Relaxed point defects in BeZnSi2P4 (I-4)

Each is one defect in a periodic cell, named by the atoms that it adds and removes. Nearby atoms may have rearranged, and its site needn't be the most stable one. Unless it was free, the lattice is the bulk crystal's, which may come from another functional.

Ni in place of one Si atom (Be6NiP24Si11Zn6, charge -2, atomic moments summing to 1.5 μB), loosely relaxed in r2SCAN:
48
Lattice="2.6211 -7.8634 -5.1778 2.6211 7.8634 -5.1778 7.8634 -2.6211 5.1778" pbc="T T T"
Be 5.245 -0.005 -10.323
Zn 5.188 -2.587 -7.729
Zn 5.293 2.574 -7.718
P 6.607 -3.937 -6.43
P 3.786 -1.337 -6.358
P 9.096 -1.311 -6.409
P 3.883 3.945 -6.402
P 6.698 1.325 -6.348
Ni 5.237 -0.005 -5.334
Si 5.241 -5.235 -5.189
Be 7.814 -2.607 -5.153
Si 10.469 -0.036 -5.153
Be 2.65 2.609 -5.147
P 6.551 -6.624 -3.966
P 9.163 -3.861 -3.961
P 6.477 -1.334 -3.994
P 3.995 1.341 -4.005
P 3.946 -3.888 -3.931
P 11.771 -1.4 -3.896
P 9.193 1.364 -3.918
P 6.539 3.871 -3.934
P 3.959 6.625 -3.903
Zn 7.865 -5.249 -2.601
Si 5.287 -2.602 -2.629
Zn 7.828 -0.058 -2.621
Zn 2.666 0.042 -2.632
Si 5.188 2.602 -2.634
Si 10.5 2.612 -2.575
Si 5.248 -7.803 -2.55
Si 10.474 -2.686 -2.549
P 4.009 -1.326 -1.26
P 6.48 1.328 -1.274
P 9.209 -6.607 -1.234
P 6.514 -3.905 -1.242
P 9.257 -1.31 -1.238
P 1.241 1.308 -1.238
P 9.244 3.912 -1.233
Be 10.449 -5.283 -0.013
Be 5.289 -5.214 -0.009
Si 2.635 -2.602 0.008
Si 7.889 -2.615 -0.014
Be 5.253 0.003 -0.022
Si 7.834 2.619 -0.012
P 9.162 -3.999 1.247
P 6.577 -1.25 1.231
P 9.146 1.252 1.232
Zn 5.242 -2.618 2.59
Si 7.867 -0.005 2.595

Ni in place of one Si atom (Be6NiP24Si11Zn6), relaxed in r2SCAN:
48
Lattice="2.6211 -7.8634 -5.1778 2.6211 7.8634 -5.1778 7.8634 -2.6211 5.1778" pbc="T T T"
Si 7.858 -0.043 -7.776
Zn 5.328 -2.718 -7.724
P 6.63 1.293 -6.477
P 3.836 3.962 -6.48
P 3.889 -1.307 -6.42
P 9.093 -1.334 -6.417
P 6.732 -3.999 -6.304
Be 2.632 -2.604 -5.166
Si 5.257 0.032 -5.222
Si 10.467 -0.011 -5.194
Be 2.624 7.848 -5.182
Si 5.265 -5.227 -5.136
Be 7.871 -2.603 -5.101
P 11.778 -1.371 -3.952
P 9.177 1.401 -3.972
P 4.062 1.516 -4.028
P 6.418 3.735 -4.031
P 6.536 -6.63 -3.898
P 9.204 -3.851 -3.89
P 3.949 -3.839 -3.927
P 6.531 -1.313 -3.923
P 3.94 6.565 -3.946
Zn 2.615 -5.232 -2.618
Zn 7.875 -5.246 -2.576
Si 5.25 -2.584 -2.586
Si 10.501 -2.602 -2.577
Zn 2.724 0.12 -2.605
Zn 7.791 0.123 -2.571
Ni 5.237 2.62 -2.567
Zn 7.757 5.124 -2.616
P 6.494 -3.897 -1.25
P 9.223 -1.274 -1.255
P 9.245 -6.566 -1.221
P 4.012 -1.297 -1.232
P 1.276 1.326 -1.216
P 9.219 3.913 -1.243
P 6.406 1.413 -1.137
Be 5.233 -5.244 -0.066
Si 2.605 -2.638 -0.062
Si 7.862 -2.592 -0.006
Be 10.479 0.032 -0.043
Be 5.246 0.008 0.054
Si 7.865 2.621 0.052
P 9.196 -3.927 1.24
P 6.537 -1.288 1.272
P 9.168 1.216 1.273
Si 7.856 -5.198 2.55
Si 7.86 -0.023 2.621

Ni in place of one Si atom (Be6NiP24Si11Zn6, charge +2), relaxed in r2SCAN:
48
Lattice="2.6211 -7.8634 -5.1778 2.6211 7.8634 -5.1778 7.8634 -2.6211 5.1778" pbc="T T T"
Zn 5.267 -2.612 -7.76
Si 7.845 -0.017 -7.765
Zn 5.216 2.603 -7.751
P 6.615 -3.929 -6.386
P 9.112 -1.304 -6.409
P 6.544 1.225 -6.353
P 3.858 3.938 -6.423
P 3.946 -1.242 -6.333
Si 5.249 -5.262 -5.18
Be 2.643 -2.631 -5.158
Be 7.905 -2.635 -5.19
Be 7.817 2.619 -5.156
Ni 5.252 0.001 -5.085
P 6.513 -1.397 -3.974
P 11.807 -1.381 -3.954
P 3.935 1.385 -3.997
P 9.184 1.365 -3.958
P 6.536 -6.62 -3.915
P 3.94 -3.907 -3.919
P 9.205 -3.883 -3.902
P 6.525 3.881 -3.939
P 3.934 6.616 -3.945
Zn 7.87 -5.252 -2.59
Si 5.236 -2.639 -2.583
Si 10.517 -2.613 -2.589
Zn 2.632 -0.022 -2.61
Zn 7.851 0.027 -2.613
Si 5.224 2.623 -2.61
P 9.226 -1.338 -1.256
P 1.262 1.318 -1.267
P 9.243 3.925 -1.258
P 9.265 -6.559 -1.25
P 6.479 -3.962 -1.237
P 4.007 -1.311 -1.239
P 6.467 1.321 -1.237
Si 7.878 -7.858 -0.015
Si 2.612 -2.616 -0.016
Si 7.851 -2.637 -0.014
Be 5.241 -0.002 0.01
Be 10.442 0.023 -0.039
Si 7.863 2.633 -0.033
P 9.175 -3.998 1.22
P 6.57 -1.253 1.226
P 9.163 1.274 1.254
Si 7.86 -5.238 2.563
Zn 5.248 -2.615 2.571
Si 7.872 -0.003 2.569
Be 7.874 -2.629 5.153

Ni in place of one Si atom (Be6NiP24Si11Zn6, charge -4), relaxed in r2SCAN:
48
Lattice="2.6211 -7.8634 -5.1778 2.6211 7.8634 -5.1778 7.8634 -2.6211 5.1778" pbc="T T T"
Be 5.228 -0.01 -10.328
Zn 5.145 -2.578 -7.74
Zn 5.329 2.557 -7.741
P 6.589 -3.922 -6.433
P 3.873 -1.26 -6.363
P 9.074 -1.312 -6.418
P 3.877 3.923 -6.419
P 6.609 1.252 -6.347
Si 5.233 -5.227 -5.199
Ni 5.238 -0.009 -5.201
Si 10.467 -0.041 -5.176
Be 7.856 2.574 -5.204
Be 7.794 -2.619 -5.127
Be 2.641 2.593 -5.126
P 6.544 -6.638 -3.993
P 3.952 -3.864 -3.952
P 9.16 -3.859 -3.98
P 6.496 -1.346 -4.001
P 3.965 1.34 -4.022
P 11.755 -1.401 -3.913
P 9.179 1.338 -3.928
P 6.512 3.84 -3.948
P 3.96 6.616 -3.918
Si 5.119 2.585 -2.653
Zn 7.85 -5.248 -2.622
Si 5.336 -2.604 -2.649
Zn 7.824 -0.099 -2.615
Zn 2.668 0.055 -2.637
Si 10.499 2.59 -2.596
Zn 7.826 5.227 -2.598
Si 5.213 -7.777 -2.542
Si 10.496 -2.717 -2.543
P 4.012 -1.35 -1.28
P 6.462 1.33 -1.304
P 9.234 3.895 -1.251
P 9.21 -6.59 -1.247
P 6.484 -3.952 -1.221
P 9.266 -1.332 -1.23
P 1.218 1.309 -1.239
Be 10.504 -5.22 -0.054
Si 2.628 -2.611 -0.008
Si 7.88 -2.64 -0.03
Be 5.249 -0.004 -0.045
Si 7.813 2.606 -0.021
P 9.163 -4.004 1.239
P 6.562 -1.267 1.22
P 9.129 1.232 1.205
Si 7.851 -0.007 2.582

Ni in place of one Si atom (Be6NiP24Si11Zn6, charge -3, atomic moments summing to 0.8 μB), relaxed in r2SCAN:
48
Lattice="2.6211 -7.8634 -5.1778 2.6211 7.8634 -5.1778 7.8634 -2.6211 5.1778" pbc="T T T"
Be 5.251 -0.006 -10.325
Zn 5.178 -2.574 -7.714
Si 7.842 0.08 -7.701
P 6.606 -3.948 -6.431
P 3.817 -1.275 -6.363
P 9.086 -1.314 -6.41
P 3.887 3.94 -6.411
P 6.624 1.301 -6.341
Si 5.241 -5.238 -5.186
Ni 5.255 -0.059 -5.234
Si 10.474 -0.046 -5.162
Be 7.882 2.591 -5.184
Be 7.815 -2.631 -5.137
Be 2.655 2.613 -5.134
P 6.544 -6.633 -3.957
P 3.961 -3.867 -3.95
P 9.162 -3.866 -3.97
P 6.523 -1.376 -3.961
P 3.995 1.349 -4.038
P 11.776 -1.396 -3.904
P 9.197 1.342 -3.914
P 6.539 3.855 -3.934
P 3.968 6.623 -3.903
Zn 2.7 -5.282 -2.556
Zn 7.87 -5.255 -2.599
Si 10.481 -2.69 -2.556
Si 5.332 -2.628 -2.628
Zn 7.842 -0.084 -2.603
Zn 2.696 0.04 -2.645
Si 5.173 2.585 -2.642
Si 10.504 2.603 -2.584
Zn 7.853 5.239 -2.584
P 4.03 -1.346 -1.266
P 6.484 1.321 -1.274
P 9.223 -6.605 -1.229
P 6.503 -3.954 -1.21
P 9.271 -1.324 -1.218
P 1.251 1.301 -1.248
P 9.249 3.904 -1.236
Be 10.485 -5.245 -0.04
Si 2.642 -2.61 0.005
Si 7.889 -2.636 -0.02
Be 5.251 -0.001 -0.02
Si 7.835 2.614 -0.006
P 9.17 -4.002 1.245
P 6.577 -1.264 1.228
P 9.146 1.247 1.237
Si 7.864 -0.013 2.593

Ni in place of one Si atom (Be6NiP24Si11Zn6, charge -1, atomic moments summing to 0.7 μB), relaxed in r2SCAN:
48
Lattice="2.6211 -7.8634 -5.1778 2.6211 7.8634 -5.1778 7.8634 -2.6211 5.1778" pbc="T T T"
Si 7.851 -0.032 -7.757
Zn 5.352 -2.733 -7.744
P 3.891 -1.348 -6.454
P 9.103 -1.329 -6.415
P 6.612 1.286 -6.443
P 3.854 3.958 -6.45
P 6.763 -4.01 -6.326
Si 5.285 -5.232 -5.157
Be 2.631 -2.623 -5.176
Si 5.21 0.005 -5.212
Si 10.464 -0.01 -5.187
Be 2.629 7.847 -5.182
Be 7.868 -2.61 -5.115
P 4.003 1.422 -4.018
P 9.173 1.393 -3.958
P 6.452 3.803 -3.972
P 6.534 -6.642 -3.901
P 3.955 -3.856 -3.935
P 9.201 -3.866 -3.906
P 11.777 -1.377 -3.948
P 6.523 -1.334 -3.935
P 3.953 6.578 -3.948
Zn 7.871 -5.251 -2.581
Zn 2.619 -5.238 -2.605
Si 5.248 -2.593 -2.587
Si 10.497 -2.626 -2.583
Zn 2.69 0.071 -2.647
Zn 7.773 0.106 -2.572
Ni 5.206 2.587 -2.586
Zn 7.792 5.168 -2.64
P 6.488 -3.912 -1.251
P 4.002 -1.293 -1.253
P 9.217 -1.295 -1.272
P 9.247 -6.58 -1.232
P 1.281 1.317 -1.23
P 6.374 1.405 -1.16
P 9.219 3.915 -1.248
Be 5.208 -5.214 -0.025
Si 2.652 -2.639 -0.031
Si 7.864 -2.609 -0.013
Be 5.25 -0.003 0.039
Be 10.493 -0.015 -0.038
Si 7.853 2.604 0.023
P 9.172 -3.972 1.231
P 9.179 1.214 1.248
P 6.566 -1.277 1.262
Si 7.857 -5.223 2.571
Si 7.88 -0.024 2.604

Ni in place of one Si atom (Be6NiP24Si11Zn6, charge +1, atomic moments summing to 0.7 μB), relaxed in r2SCAN:
48
Lattice="2.6211 -7.8634 -5.1778 2.6211 7.8634 -5.1778 7.8634 -2.6211 5.1778" pbc="T T T"
Zn 5.296 -2.667 -7.752
Si 7.862 -0.024 -7.778
P 6.633 1.305 -6.46
P 3.848 3.948 -6.458
P 3.881 -1.297 -6.407
P 9.094 -1.316 -6.418
P 6.686 -3.977 -6.345
Si 5.244 -5.238 -5.154
Be 2.632 -2.609 -5.168
Si 5.279 0.017 -5.21
Be 7.883 -2.609 -5.131
P 11.783 -1.368 -3.952
P 9.185 1.392 -3.952
P 4.065 1.49 -3.975
P 6.44 3.761 -4
P 6.54 -6.617 -3.916
P 9.195 -3.856 -3.901
P 3.946 -3.847 -3.931
P 6.54 -1.341 -3.918
P 3.94 6.592 -3.947
Zn 2.62 -5.236 -2.611
Zn 7.872 -5.247 -2.579
Si 5.249 -2.608 -2.584
Si 10.503 -2.603 -2.589
Zn 2.678 0.092 -2.595
Zn 7.829 0.071 -2.581
Ni 5.253 2.64 -2.555
Zn 7.786 5.164 -2.595
P 9.243 -6.559 -1.223
P 6.491 -3.91 -1.24
P 4.005 -1.306 -1.246
P 9.243 -1.288 -1.231
P 1.254 1.331 -1.232
P 6.426 1.382 -1.173
P 9.231 3.916 -1.248
Si 7.855 -7.869 -0.013
Be 5.248 -5.261 -0.041
Si 2.594 -2.624 -0.05
Si 7.859 -2.6 -0.005
Be 5.219 -0.004 0.028
Be 10.48 0.038 -0.015
Si 7.868 2.634 0.031
P 9.19 -3.944 1.238
P 6.531 -1.276 1.254
P 9.163 1.23 1.269
Si 7.868 -5.211 2.563
Si 7.845 -0.01 2.607
Be 7.858 -2.625 5.169

One interstitial H atom (Be2HP8Si4Zn2), relaxed in r2SCAN with the lattice free:
17
Lattice="-5.2933 0.0412 0 0.0413 -5.2905 0 0 0 10.2607" pbc="T T T"
Si -2.714 -2.635 0.029
P -1.376 -4.034 1.249
P -4.051 -1.236 1.249
H -0.088 -0.01 1.478
Zn -0.067 -2.656 2.613
Si -2.734 0.01 2.586
P -3.951 -3.961 3.914
P -1.476 -1.309 3.914
Be -2.714 -2.635 5.155
Si -0.088 -0.01 5.151
P -1.364 -3.903 6.371
P -4.063 -1.367 6.371
Si -0.067 -2.656 7.716
Zn -2.734 0.01 7.719
P -4.087 -3.921 9.041
P -1.34 -1.35 9.041
Be -0.088 -0.01 10.222

One Zn vacancy (Be8P32Si16Zn7), relaxed in r2SCAN:
63
Lattice="-10.4845 0 0 0 -10.4845 0 15.7268 15.7268 10.3556" pbc="T T T"
Be -5.244 -10.477 0
Si -2.59 -7.888 0.041
Si -7.894 -7.839 0.041
Be 0.003 -5.282 0.037
Be -5.241 -5.25 0
Si -7.868 -2.625 0.003
Si -2.617 -2.617 0.003
Be -0.003 0.04 0.037
P -3.917 -6.489 1.237
P -6.568 -4.011 1.239
P -1.317 -4.001 1.239
P -3.917 -1.231 1.239
P 1.317 -1.241 1.239
P -6.567 1.247 1.237
P 1.252 -6.557 1.324
P -1.252 1.315 1.324
Si -2.59 -5.276 2.593
Si 2.588 -5.273 2.581
Zn -5.242 -2.621 2.587
Zn 0 -2.621 2.588
Si -2.588 0.03 2.581
Si 2.59 0.033 2.593
Zn -5.242 2.621 2.585
P 1.305 1.37 3.849
P -1.305 3.872 3.849
P -3.852 -3.946 3.935
P 1.375 -3.946 3.936
P -1.375 -1.296 3.936
P 3.852 -1.296 3.935
P -3.862 1.304 3.934
P 3.862 3.938 3.934
Si 0.024 0.032 5.133
Be -2.581 2.625 5.137
Be 2.581 2.618 5.137
Si -0.024 5.211 5.133
Be -2.613 -2.62 5.173
Be 2.613 -2.623 5.173
Si 5.239 0.004 5.17
Si 5.246 5.238 5.17
P 3.922 1.38 6.407
P 9.187 1.375 6.406
P 1.297 3.867 6.406
P 6.562 3.863 6.407
P 3.941 6.618 6.412
P 9.184 6.609 6.409
P 1.301 9.118 6.409
P 6.543 9.109 6.412
Si 5.242 2.621 7.764
Si 10.485 2.621 7.76
Zn 2.615 5.242 7.763
Zn 7.863 5.249 7.766
Si 5.242 7.863 7.769
Si 10.485 7.863 7.764
Zn 2.621 10.478 7.766
Zn 7.87 10.485 7.763
P 4.001 3.941 9.122
P 9.239 3.922 9.117
P 6.489 6.566 9.124
P 11.738 6.562 9.12
P 3.996 9.16 9.124
P 9.231 9.164 9.12
P 6.484 11.786 9.122
P 11.73 11.805 9.117
